Relaxed structures: CuC2N3

A uniaxial stress strained CuC2N3 along [001]. Positive strain is tensile. The atoms and the rest of the lattice relaxed, so that the only stress is the imposed one.

CuC2N3 (Cmcm), relaxed in HSE06+D3 (VASP):
{"group": "Cmcm", "cell": {"a": 3.61, "b": 6.276, "c": 15.655}, "sites": [["C", "8f", 0, 0.172, 0.1768], ["Cu", "4a", 0, 0, 0], ["N", "4c", 0, 0.2629, 0.25], ["N", "8f", 0, 0.1095, 0.1069]]}

CuC2N3 (Cmcm), -2% uniaxial strain along [001], relaxed in HSE06+D3 (VASP):
{"group": "Cmcm", "cell": {"a": 3.589, "b": 6.306, "c": 15.322}, "sites": [["C", "8f", 0, 0.1969, 0.1759], ["Cu", "4a", 0, 0, 0], ["N", "4c", 0, 0.2908, 0.25], ["N", "8f", 0, 0.1299, 0.1052]]}

CuC2N3 (Cmcm), -2% uniaxial strain along [001], relaxed in rev-vdW-DF2 (VASP):
{"group": "Cmcm", "cell": {"a": 3.459, "b": 5.959, "c": 15.531}, "sites": [["C", "8f", 0, 0.1941, 0.6762], ["Cu", "4a", 0, 0, 0], ["N", "4c", 0, 0.2927, 0.75], ["N", "8f", 0, 0.1279, 0.6049]]}

CuC2N3 (Cmcm), -2% uniaxial strain along [001], relaxed in r2SCAN+D3(BJ) (VASP):
{"group": "Cmcm", "cell": {"a": 3.384, "b": 5.849, "c": 15.288}, "sites": [["C", "8f", 0, 0.2131, 0.6756], ["Cu", "4a", 0, 0, 0], ["N", "4c", 0, 0.3146, 0.75], ["N", "8f", 0, 0.1451, 0.6036]]}

CuC2N3 (Cmcm), -1% uniaxial strain along [001], relaxed in HSE06+D3 (VASP):
{"group": "Cmcm", "cell": {"a": 3.611, "b": 6.31, "c": 15.478}, "sites": [["C", "8f", 0, 0.1852, 0.1763], ["Cu", "4a", 0, 0, 0], ["N", "4c", 0, 0.2775, 0.25], ["N", "8f", 0, 0.1204, 0.106]]}

CuC2N3 (Cmcm), -1% uniaxial strain along [001], relaxed in rev-vdW-DF2 (VASP):
{"group": "Cmcm", "cell": {"a": 3.453, "b": 5.924, "c": 15.69}, "sites": [["C", "8f", 0, 0.1815, 0.6766], ["Cu", "4a", 0, 0, 0], ["N", "4c", 0, 0.2791, 0.75], ["N", "8f", 0, 0.1174, 0.6058]]}

CuC2N3 (Cmcm), -1% uniaxial strain along [001], relaxed in r2SCAN+D3(BJ) (VASP) (doubtful: it relaxed to a cell whose proportions differ from the given one's by over 8%):
{"group": "Cmcm", "cell": {"a": 3.378, "b": 5.82, "c": 15.444}, "sites": [["C", "8f", 0, 0.2016, 0.6761], ["Cu", "4a", 0, 0, 0], ["N", "4c", 0, 0.3021, 0.75], ["N", "8f", 0, 0.1353, 0.6046]]}

CuC2N3 (Cmcm), +1% uniaxial strain along [001], relaxed in HSE06+D3 (VASP):
{"group": "Cmcm", "cell": {"a": 3.603, "b": 6.237, "c": 15.791}, "sites": [["C", "8f", 0, 0.161, 0.6772], ["Cu", "4a", 0, 0, 0], ["N", "4c", 0, 0.251, 0.75], ["N", "8f", 0, 0.1004, 0.6075]]}

CuC2N3 (Cmcm), +1% uniaxial strain along [001], relaxed in rev-vdW-DF2 (VASP):
{"group": "Cmcm", "cell": {"a": 3.443, "b": 5.867, "c": 16.007}, "sites": [["C", "8f", 0, 0.152, 0.6775], ["Cu", "4a", 0, 0, 0], ["N", "4c", 0, 0.2466, 0.75], ["N", "8f", 0, 0.0931, 0.6073]]}

CuC2N3 (Cmcm), +1% uniaxial strain along [001], relaxed in r2SCAN+D3(BJ) (VASP):
{"group": "Cmcm", "cell": {"a": 3.369, "b": 5.772, "c": 15.756}, "sites": [["C", "8f", 0, 0.1748, 0.677], ["Cu", "4a", 0, 0, 0], ["N", "4c", 0, 0.2729, 0.75], ["N", "8f", 0, 0.1126, 0.6063]]}

CuC2N3 (Cmcm), +2% uniaxial strain along [001], relaxed in HSE06+D3 (VASP):
{"group": "Cmcm", "cell": {"a": 3.57, "b": 6.156, "c": 15.947}, "sites": [["C", "8f", 0, 0.148, 0.6776], ["Cu", "4a", 0, 0, 0], ["N", "4c", 0, 0.2372, 0.75], ["N", "8f", 0, 0.0895, 0.6082]]}

CuC2N3 (Cmcm), +2% uniaxial strain along [001], relaxed in rev-vdW-DF2 (VASP):
{"group": "Cmcm", "cell": {"a": 3.437, "b": 5.844, "c": 16.165}, "sites": [["C", "8f", 0, 0.1352, 0.6778], ["Cu", "4a", 0, 0, 0], ["N", "4c", 0, 0.2276, 0.75], ["N", "8f", 0, 0.0796, 0.6079]]}

CuC2N3 (Cmcm), +2% uniaxial strain along [001], relaxed in r2SCAN+D3(BJ) (VASP):
{"group": "Cmcm", "cell": {"a": 3.363, "b": 5.749, "c": 15.912}, "sites": [["C", "8f", 0, 0.1594, 0.6774], ["Cu", "4a", 0, 0, 0], ["N", "4c", 0, 0.256, 0.75], ["N", "8f", 0, 0.0998, 0.6071]]}

CuC2N3 (Cmcm), +2% uniaxial strain along [001], other dimensions held, relaxed in HSE06+D3 (VASP):
{"group": "Cmcm", "cell": {"a": 3.612, "b": 6.271, "c": 15.947}, "sites": [["C", "8f", 0, 0.1456, 0.1776], ["Cu", "4a", 0, 0, 0], ["N", "4c", 0, 0.2332, 0.25], ["N", "8f", 0, 0.0881, 0.1082]]}

CuC2N3 (Cmcm), +2% uniaxial strain along [001], other dimensions held, relaxed in rev-vdW-DF2 (VASP):
{"group": "Cmcm", "cell": {"a": 3.448, "b": 5.892, "c": 16.165}, "sites": [["C", "8f", 0, 0.1348, 0.6778], ["Cu", "4a", 0, 0, 0], ["N", "4c", 0, 0.2263, 0.75], ["N", "8f", 0, 0.0797, 0.6078]]}

CuC2N3 (Cmcm), +2% uniaxial strain along [001], other dimensions held, relaxed in r2SCAN+D3(BJ) (VASP) (doubtful: it relaxed to a cell whose proportions differ from the given one's by over 8%):
{"group": "Cmcm", "cell": {"a": 3.372, "b": 5.793, "c": 15.912}, "sites": [["C", "8f", 0, 0.1587, 0.6774], ["Cu", "4a", 0, 0, 0], ["N", "4c", 0, 0.2544, 0.75], ["N", "8f", 0, 0.0994, 0.6071]]}
